Relaxed structures from a DFT study of atomic H adsorbed on Mo(110) precovered with 1.7 (CH3)3CN per nm²

They can include metastable forms and reference structures, such as a clean host or a free molecule. Learned potentials proposed many of the starting structures, and made any amorphous part.

A slab (C12H28Mo100N3), relaxed in rev-vdW-DF2 with the first 50 atoms held:
143
Lattice="13.6343 0 0 -4.5448 12.8545 0 0 0 25" pbc="T T F"
Mo 0 0 6
Mo 2.727 0 6
Mo 5.454 0 6
Mo 8.181 0 6
Mo 10.907 0 6
Mo -0.909 2.571 6
Mo 1.818 2.571 6
Mo 4.545 2.571 6
Mo 7.272 2.571 6
Mo 9.998 2.571 6
Mo -1.818 5.142 6
Mo 0.909 5.142 6
Mo 3.636 5.142 6
Mo 6.363 5.142 6
Mo 9.089 5.142 6
Mo -2.727 7.713 6
Mo 0 7.713 6
Mo 2.727 7.713 6
Mo 5.454 7.713 6
Mo 8.181 7.713 6
Mo -3.636 10.284 6
Mo -0.909 10.284 6
Mo 1.818 10.284 6
Mo 4.545 10.284 6
Mo 7.272 10.284 6
Mo 0.909 1.286 8.226
Mo 3.636 1.286 8.226
Mo 6.363 1.286 8.226
Mo 9.089 1.286 8.226
Mo 11.816 1.286 8.226
Mo 0 3.856 8.226
Mo 2.727 3.856 8.226
Mo 5.454 3.856 8.226
Mo 8.181 3.856 8.226
Mo 10.907 3.856 8.226
Mo -0.909 6.427 8.226
Mo 1.818 6.427 8.226
Mo 4.545 6.427 8.226
Mo 7.272 6.427 8.226
Mo 9.999 6.427 8.226
Mo -1.818 8.998 8.226
Mo 0.909 8.998 8.226
Mo 3.636 8.998 8.226
Mo 6.363 8.998 8.226
Mo 9.089 8.998 8.226
Mo -2.727 11.569 8.226
Mo 0 11.569 8.226
Mo 2.727 11.569 8.226
Mo 5.454 11.569 8.226
Mo 8.181 11.569 8.226
Mo 2.73 0.022 10.427
Mo 0.927 5.149 10.426
Mo 9.094 5.145 10.448
Mo 2.73 7.697 10.43
Mo 8.162 7.7 10.426
Mo 6.376 12.842 10.403
Mo 0.905 12.851 10.443
Mo 0.003 0 10.484
Mo -0.91 2.577 10.474
Mo 1.813 2.58 10.468
Mo 4.546 2.578 10.458
Mo 7.272 2.571 10.461
Mo 10.006 2.567 10.469
Mo -1.807 5.138 10.468
Mo 3.634 5.142 10.454
Mo 6.357 5.137 10.459
Mo 0.006 7.708 10.451
Mo 5.445 7.713 10.469
Mo 10.899 7.712 10.466
Mo -3.628 10.28 10.474
Mo -0.912 10.291 10.466
Mo 1.824 10.275 10.467
Mo 4.537 10.281 10.478
Mo 7.274 10.281 10.479
Mo 3.643 12.85 10.467
Mo 0.979 1.209 12.62
Mo 3.628 1.271 12.58
Mo 6.37 1.288 12.617
Mo 9.115 1.269 12.561
Mo 0 3.845 12.644
Mo 8.187 3.847 12.624
Mo 2.707 3.856 12.594
Mo 5.43 3.875 12.605
Mo -0.902 6.424 12.575
Mo 1.832 6.417 12.575
Mo 4.542 6.445 12.598
Mo 7.287 6.438 12.586
Mo 9.998 6.412 12.578
Mo -1.769 8.967 12.648
Mo 0.91 8.994 12.575
Mo 6.458 8.953 12.607
Mo 0.013 11.573 12.576
Mo 2.691 11.599 12.645
Mo 8.097 11.626 12.622
Mo 11.813 1.266 12.655
Mo 10.873 3.867 12.657
Mo 3.652 9.002 12.657
Mo 9.107 9.009 12.655
Mo -2.735 11.555 12.654
Mo 5.461 11.573 12.66
H 6.719 2.962 13.728
N 12.258 2.901 13.93
N -3.118 9.919 13.941
N 4.048 10.642 13.931
H 0.186 1.221 15.342
C 12.346 2.825 15.421
C -3.161 9.979 15.433
C 4.067 10.593 15.426
H 8.904 11.492 15.416
H 11.283 0.922 15.544
H 0.897 2.858 15.502
H 3.417 8.508 15.532
H 5.838 9.325 15.483
H -2.197 11.939 15.544
H -0.603 4.887 15.629
H 9.911 7.88 15.642
H 2.083 9.695 15.584
H 8.307 9.811 15.556
H -1.066 10.562 15.625
H 6.186 11.077 15.573
H 2.596 12.194 15.629
H 4.288 12.755 15.635
H 10.227 2.357 15.663
H 11.26 4.695 15.72
H -1.964 8.17 15.68
C 0.061 2.213 15.819
C 3.114 9.496 15.919
C 5.49 10.288 15.901
C 9.102 10.503 15.872
C -2.059 10.919 15.942
C 11.206 1.944 15.954
C -1.412 4.239 16.006
C -2.941 8.57 16
C 3.615 11.952 15.976
H 0.124 2.072 16.91
H 3.121 9.449 17.02
H 5.53 10.218 17
H 9.054 10.617 16.967
H -2.079 10.972 17.042
H 11.25 1.882 17.053
H -1.353 4.204 17.105
H -2.966 8.592 17.101
H 3.612 11.938 17.077

A slab (C12H28Mo100N3), relaxed in rev-vdW-DF2 with the first 50 atoms held:
143
Lattice="13.6343 0 0 -4.5448 12.8545 0 0 0 25" pbc="T T F"
Mo 0 0 6
Mo 2.727 0 6
Mo 5.454 0 6
Mo 8.181 0 6
Mo 10.907 0 6
Mo -0.909 2.571 6
Mo 1.818 2.571 6
Mo 4.545 2.571 6
Mo 7.272 2.571 6
Mo 9.998 2.571 6
Mo -1.818 5.142 6
Mo 0.909 5.142 6
Mo 3.636 5.142 6
Mo 6.363 5.142 6
Mo 9.089 5.142 6
Mo -2.727 7.713 6
Mo 0 7.713 6
Mo 2.727 7.713 6
Mo 5.454 7.713 6
Mo 8.181 7.713 6
Mo -3.636 10.284 6
Mo -0.909 10.284 6
Mo 1.818 10.284 6
Mo 4.545 10.284 6
Mo 7.272 10.284 6
Mo 0.909 1.286 8.226
Mo 3.636 1.286 8.226
Mo 6.363 1.286 8.226
Mo 9.089 1.286 8.226
Mo 11.816 1.286 8.226
Mo 0 3.856 8.226
Mo 2.727 3.856 8.226
Mo 5.454 3.856 8.226
Mo 8.181 3.856 8.226
Mo 10.907 3.856 8.226
Mo -0.909 6.427 8.226
Mo 1.818 6.427 8.226
Mo 4.545 6.427 8.226
Mo 7.272 6.427 8.226
Mo 9.999 6.427 8.226
Mo -1.818 8.998 8.226
Mo 0.909 8.998 8.226
Mo 3.636 8.998 8.226
Mo 6.363 8.998 8.226
Mo 9.089 8.998 8.226
Mo -2.727 11.569 8.226
Mo 0 11.569 8.226
Mo 2.727 11.569 8.226
Mo 5.454 11.569 8.226
Mo 8.181 11.569 8.226
Mo 2.731 0.021 10.426
Mo 0.926 5.147 10.426
Mo 9.093 5.145 10.445
Mo 2.728 7.696 10.428
Mo 8.161 7.701 10.428
Mo 0.907 12.849 10.446
Mo 6.377 12.845 10.403
Mo 0.004 0 10.482
Mo -0.911 2.577 10.475
Mo 1.815 2.579 10.467
Mo 4.548 2.578 10.458
Mo 7.272 2.571 10.461
Mo 10.005 2.566 10.469
Mo -1.806 5.138 10.468
Mo 3.634 5.142 10.455
Mo 6.357 5.138 10.459
Mo 0.005 7.709 10.451
Mo 5.444 7.714 10.469
Mo 10.9 7.712 10.467
Mo -3.63 10.278 10.475
Mo -0.913 10.292 10.467
Mo 1.824 10.275 10.468
Mo 4.538 10.281 10.476
Mo 7.274 10.282 10.481
Mo 3.644 12.849 10.468
Mo 0.981 1.211 12.608
Mo 3.63 1.269 12.583
Mo 6.371 1.283 12.62
Mo 9.114 1.267 12.562
Mo -0.002 3.847 12.647
Mo 8.184 3.846 12.623
Mo 2.709 3.855 12.593
Mo 5.431 3.874 12.605
Mo -0.903 6.424 12.577
Mo 1.831 6.416 12.575
Mo 4.539 6.444 12.598
Mo 7.284 6.436 12.582
Mo 9.999 6.41 12.575
Mo -1.777 8.961 12.65
Mo 0.91 8.993 12.573
Mo 3.65 8.998 12.649
Mo 6.455 8.954 12.614
Mo 0.011 11.574 12.579
Mo 8.097 11.626 12.62
Mo 11.818 1.269 12.66
Mo 10.868 3.867 12.654
Mo 9.098 9.011 12.656
Mo -2.728 11.55 12.657
Mo 2.697 11.594 12.651
Mo 5.464 11.575 12.657
H 6.72 2.962 13.727
N 12.25 2.915 13.931
N -3.124 9.926 13.942
N 4.066 10.625 13.931
H 0.4 1.507 15.382
C 12.324 2.857 15.423
H 5.729 9.082 15.409
C -3.198 9.948 15.434
C 4.113 10.548 15.423
H 8.607 11.134 15.42
H 11.569 0.812 15.535
H 0.841 3.233 15.533
H 3.221 8.553 15.519
H 8.747 8.563 15.53
H 10.302 2.069 15.643
H -0.962 5.002 15.639
H 10.346 7.774 15.619
H 2.04 9.89 15.607
H 6.277 10.78 15.551
H -3.53 12.098 15.577
H 4.59 12.664 15.646
H 10.952 4.534 15.688
H -1.166 9.19 15.676
H -1.282 10.969 15.658
H 2.845 12.305 15.688
C 0.111 2.47 15.846
C 11.33 1.81 15.943
C 9.77 8.659 15.935
C 3.044 9.565 15.922
C 5.5 10.065 15.863
C 9.613 11.161 15.881
C 11.967 4.235 15.998
C -1.776 10.048 16.004
C 3.839 11.942 16.002
H 0.177 2.35 16.939
H 11.37 1.752 17.043
H 9.705 8.662 17.034
H 3.064 9.504 17.022
H 5.546 9.951 16.958
H 9.487 11.169 16.976
H 12.003 4.21 17.099
H -1.806 10.053 17.105
H 3.868 11.914 17.102

A slab (C12H28Mo100N3), relaxed in rev-vdW-DF2 with the first 50 atoms held:
143
Lattice="13.6343 0 0 -4.5448 12.8545 0 0 0 25" pbc="T T F"
Mo 0 0 6
Mo 2.727 0 6
Mo 5.454 0 6
Mo 8.181 0 6
Mo 10.907 0 6
Mo -0.909 2.571 6
Mo 1.818 2.571 6
Mo 4.545 2.571 6
Mo 7.272 2.571 6
Mo 9.998 2.571 6
Mo -1.818 5.142 6
Mo 0.909 5.142 6
Mo 3.636 5.142 6
Mo 6.363 5.142 6
Mo 9.089 5.142 6
Mo -2.727 7.713 6
Mo 0 7.713 6
Mo 2.727 7.713 6
Mo 5.454 7.713 6
Mo 8.181 7.713 6
Mo -3.636 10.284 6
Mo -0.909 10.284 6
Mo 1.818 10.284 6
Mo 4.545 10.284 6
Mo 7.272 10.284 6
Mo 0.909 1.286 8.226
Mo 3.636 1.286 8.226
Mo 6.363 1.286 8.226
Mo 9.089 1.286 8.226
Mo 11.816 1.286 8.226
Mo 0 3.856 8.226
Mo 2.727 3.856 8.226
Mo 5.454 3.856 8.226
Mo 8.181 3.856 8.226
Mo 10.907 3.856 8.226
Mo -0.909 6.427 8.226
Mo 1.818 6.427 8.226
Mo 4.545 6.427 8.226
Mo 7.272 6.427 8.226
Mo 9.999 6.427 8.226
Mo -1.818 8.998 8.226
Mo 0.909 8.998 8.226
Mo 3.636 8.998 8.226
Mo 6.363 8.998 8.226
Mo 9.089 8.998 8.226
Mo -2.727 11.569 8.226
Mo 0 11.569 8.226
Mo 2.727 11.569 8.226
Mo 5.454 11.569 8.226
Mo 8.181 11.569 8.226
Mo 1.835 2.579 10.422
Mo 10 2.575 10.45
Mo 3.637 5.129 10.427
Mo 9.076 5.133 10.421
Mo -0.91 10.306 10.43
Mo 1.813 10.286 10.443
Mo 7.284 10.272 10.406
Mo -0.002 0.006 10.473
Mo 2.725 0.009 10.47
Mo 8.18 -0.001 10.455
Mo -0.898 2.567 10.469
Mo 4.548 2.571 10.464
Mo 7.271 2.564 10.46
Mo 0.914 5.138 10.45
Mo 6.353 5.143 10.474
Mo 11.809 5.142 10.465
Mo -2.72 7.708 10.476
Mo -0.003 7.72 10.464
Mo 2.731 7.705 10.468
Mo 5.444 7.711 10.474
Mo 8.182 7.709 10.48
Mo -3.634 10.284 10.485
Mo 4.554 10.282 10.467
Mo 6.368 12.849 10.469
Mo 0.913 12.851 10.451
Mo 0.911 1.274 12.64
Mo 3.614 1.291 12.586
Mo 6.387 1.271 12.615
Mo 9.12 1.274 12.595
Mo 10.914 3.847 12.583
Mo 0.006 3.852 12.578
Mo 2.734 3.85 12.572
Mo 5.431 3.886 12.609
Mo 8.212 3.856 12.617
Mo -0.86 6.398 12.647
Mo 1.817 6.421 12.58
Mo 7.363 6.385 12.598
Mo 0.913 8.994 12.577
Mo 3.59 9.034 12.643
Mo 9.001 9.055 12.62
Mo -2.653 11.493 12.625
Mo 0.005 11.555 12.579
Mo 2.722 11.574 12.596
Mo 5.451 11.569 12.574
Mo 11.789 1.296 12.66
Mo 4.561 6.433 12.652
Mo 10.013 6.425 12.657
Mo -1.832 8.987 12.656
Mo 6.362 9.007 12.657
Mo 8.171 11.546 12.652
H 6.753 2.948 13.703
N 13.174 0.329 13.928
N -2.215 7.346 13.937
N 4.942 8.075 13.928
H -3.4 11.527 15.319
C 13.274 0.247 15.417
H 6.635 6.607 15.444
C -2.252 7.405 15.43
C 4.969 8.014 15.421
H 9.704 8.796 15.43
H 1.825 0.323 15.483
H 4.148 5.989 15.523
H -1.44 9.433 15.531
H 7.71 11.176 15.539
H 0.285 2.321 15.632
H 9.233 7.075 15.565
H 2.919 7.283 15.585
H -0.207 8.147 15.611
H 7.12 8.326 15.559
H 5.368 10.149 15.636
H 12.153 2.093 15.732
H 10.985 5.27 15.65
H -0.917 5.693 15.663
H 3.637 9.728 15.66
H 6.623 12.587 15.671
C -3.54 12.515 15.802
C 3.931 6.997 15.916
C 6.367 7.588 15.88
C 9.978 7.822 15.88
C -1.223 8.428 15.931
C -0.508 1.655 16.01
C -1.918 6.018 15.996
C 4.638 9.402 15.987
C 7.613 12.195 15.954
H -3.466 12.368 16.891
H 3.939 6.946 17.016
H 6.41 7.496 16.977
H 9.93 7.926 16.976
H -1.243 8.483 17.031
H -0.442 1.617 17.108
H -1.929 6.042 17.097
H 4.656 9.38 17.088
H 7.666 12.128 17.052

A slab (C12H28Mo100N3), relaxed in rev-vdW-DF2 with the first 50 atoms held:
143
Lattice="13.6343 0 0 -4.5448 12.8545 0 0 0 25" pbc="T T F"
Mo 0 0 6
Mo 2.727 0 6
Mo 5.454 0 6
Mo 8.181 0 6
Mo 10.907 0 6
Mo -0.909 2.571 6
Mo 1.818 2.571 6
Mo 4.545 2.571 6
Mo 7.272 2.571 6
Mo 9.998 2.571 6
Mo -1.818 5.142 6
Mo 0.909 5.142 6
Mo 3.636 5.142 6
Mo 6.363 5.142 6
Mo 9.089 5.142 6
Mo -2.727 7.713 6
Mo 0 7.713 6
Mo 2.727 7.713 6
Mo 5.454 7.713 6
Mo 8.181 7.713 6
Mo -3.636 10.284 6
Mo -0.909 10.284 6
Mo 1.818 10.284 6
Mo 4.545 10.284 6
Mo 7.272 10.284 6
Mo 0.909 1.286 8.226
Mo 3.636 1.286 8.226
Mo 6.363 1.286 8.226
Mo 9.089 1.286 8.226
Mo 11.816 1.286 8.226
Mo 0 3.856 8.226
Mo 2.727 3.856 8.226
Mo 5.454 3.856 8.226
Mo 8.181 3.856 8.226
Mo 10.907 3.856 8.226
Mo -0.909 6.427 8.226
Mo 1.818 6.427 8.226
Mo 4.545 6.427 8.226
Mo 7.272 6.427 8.226
Mo 9.999 6.427 8.226
Mo -1.818 8.998 8.226
Mo 0.909 8.998 8.226
Mo 3.636 8.998 8.226
Mo 6.363 8.998 8.226
Mo 9.089 8.998 8.226
Mo -2.727 11.569 8.226
Mo 0 11.569 8.226
Mo 2.727 11.569 8.226
Mo 5.454 11.569 8.226
Mo 8.181 11.569 8.226
Mo 2.733 0.022 10.426
Mo 0.922 5.134 10.402
Mo 9.093 5.144 10.448
Mo 8.164 7.697 10.421
Mo 4.56 10.292 10.425
Mo 0.909 12.843 10.448
Mo 6.365 12.836 10.428
Mo 0.002 -0.001 10.485
Mo 1.814 2.579 10.468
Mo 4.549 2.576 10.458
Mo 7.274 2.573 10.461
Mo 10.004 2.567 10.468
Mo 12.718 2.569 10.473
Mo -1.808 5.139 10.467
Mo 3.626 5.146 10.47
Mo 6.352 5.14 10.457
Mo 0.006 7.707 10.468
Mo 2.726 7.719 10.47
Mo 5.449 7.72 10.468
Mo 10.898 7.716 10.467
Mo -3.631 10.282 10.469
Mo -0.913 10.288 10.465
Mo 1.827 10.277 10.47
Mo 7.279 10.274 10.467
Mo 3.635 12.852 10.457
Mo 0.989 1.218 12.621
Mo 3.637 1.274 12.577
Mo 6.359 1.294 12.621
Mo 9.113 1.257 12.572
Mo 8.198 3.84 12.62
Mo 0.014 3.871 12.64
Mo 2.704 3.868 12.605
Mo 5.441 3.863 12.613
Mo -0.917 6.425 12.566
Mo 1.817 6.395 12.645
Mo 4.612 6.376 12.618
Mo 9.994 6.419 12.581
Mo 7.285 6.45 12.576
Mo 3.634 8.993 12.641
Mo 6.365 8.999 12.593
Mo 9.097 8.997 12.636
Mo -2.734 11.568 12.649
Mo 0.019 11.574 12.575
Mo 2.742 11.57 12.585
Mo 5.456 11.556 12.572
Mo 8.11 11.633 12.628
Mo 11.832 1.284 12.655
Mo 10.877 3.872 12.654
Mo -1.788 8.979 12.66
Mo 0.88 9.011 12.655
H 6.727 2.948 13.737
N 12.267 2.915 13.926
N 2.266 8.034 13.925
N -3.181 9.946 13.934
H 3.867 6.375 15.333
H 8.821 11.595 15.288
H 0.345 1.402 15.363
C 12.334 2.832 15.417
C 2.365 7.956 15.415
C -3.288 10.043 15.421
H 11.482 0.819 15.504
H 0.867 3.105 15.53
H 1.35 6.03 15.549
H 4.549 8.028 15.476
H 8.162 9.938 15.479
H -2.284 11.982 15.528
H 10.277 2.129 15.627
H -0.872 4.959 15.646
H 3.016 10.029 15.631
H 11.028 4.555 15.712
H 0.26 7.439 15.655
H 9.721 7.965 15.655
H 1.251 9.807 15.718
H -1.19 10.583 15.679
C 0.102 2.374 15.837
C 3.729 7.369 15.803
H -2.152 8.212 15.758
C 8.971 10.617 15.79
C 11.293 1.823 15.922
C 12.035 4.217 16.009
C 1.248 7.052 15.952
C 10.505 8.643 16.03
C 2.219 9.365 16.005
C -2.184 10.968 15.953
H 0.161 2.24 16.928
H 3.804 7.235 16.893
H 8.889 10.785 16.876
H 11.331 1.75 17.021
H -2.243 11.046 17.05
H 12.082 4.182 17.109
H 1.291 6.997 17.052
H 10.435 8.691 17.128
H 2.277 9.328 17.104
